Crystal record: MgTiAg4 (Cmmm)

This crystal was built from MgTiAu4 (C2/m; itself a constructed crystal) by replacing Au by Ag.

r2SCAN: meta-GGA DFT (our DFT code), gave the structure
HSE06: hybrid DFT (our DFT code), relaxed for itself
PBEsol: plane-wave DFT (our DFT code), relaxed for itself
SevenNet-0: machine-learned potential, relaxed for itself

Computing times, on virtual CPUs of a shared AMD EPYC server
Method | k-points | One run
r2SCAN (our DFT code) | 9×9×8 | 92 s on 1 CPU
r2SCAN (VASP) | 9×9×8 | not given
PBEsol (our DFT code) | 9×9×8 | 42 s on 1 CPU
MS-PBEl (VASP) | 9×9×8 | not given
r2SCAN+SOC (our DFT code) | 9×9×8 | 73 s on 2 CPUs
HSE06 (our DFT code) | 7×7×7 | 37 s on 6 CPUs
HSE12 (our DFT code) | 7×7×7 | 40 s on 6 CPUs
SevenNet-0 | n/a | under 1 s on 1 CPU
One run is the wall time to compute the 6-atom cell from scratch, at fixed geometry with those k-points, plus any analysis of its bands, orbitals and charges, which differs between methods.

HSE06 tends to make a metal's bands too wide and its moments too large, so a GGA is often nearer to measurement. The density of states is a broadened average over interpolated bands, and can be 20% or more from the value at the Fermi level itself.

Property | r2SCAN | HSE06 | PBEsol | SevenNet-0
Formation energy (eV/atom) | −0.043 | −0.025 | −0.097 | −0.040
Volume per atom (Å³) | 17.11 | 17.28 | 16.69 | 17.96
Bulk modulus (GPa) | n/a | 98 | 111 | n/a
Density of states at E_F (states/eV per atom) | 0.44 | 0.33 | 0.48 | n/a
Shear modulus (GPa) | n/a | 34 | n/a | n/a
Debye temperature from elasticity (K) | n/a | 266 | n/a | n/a
Highest phonon at Γ (cm⁻¹) | n/a | 248 | 258 | 216

It has no band gap in r2SCAN. It has none in HSE06 or HSE12 either. The force field EAM has no result, as it relaxes the parent to another structure.

At 0 K, PBEsol finds no imaginary vibration at the zone centre, though SevenNet-0 finds it unstable, with imaginary vibration at the zone centre (down to 34i cm⁻¹).

data_MgTiAg4
_symmetry_space_group_name_H-M 'Cmmm'
_symmetry_Int_Tables_number 65
_cell_length_a 4.806
_cell_length_b 8.849
_cell_length_c 4.827
_cell_angle_alpha 90
_cell_angle_beta 90
_cell_angle_gamma 90
loop_
_atom_site_label
_atom_site_fract_x
_atom_site_fract_y
_atom_site_fract_z
Mg1 0 0 0
Ti1 0 0.5 0.5
Ag1 0 0.337 0
Ag2 0 0.1656 0.5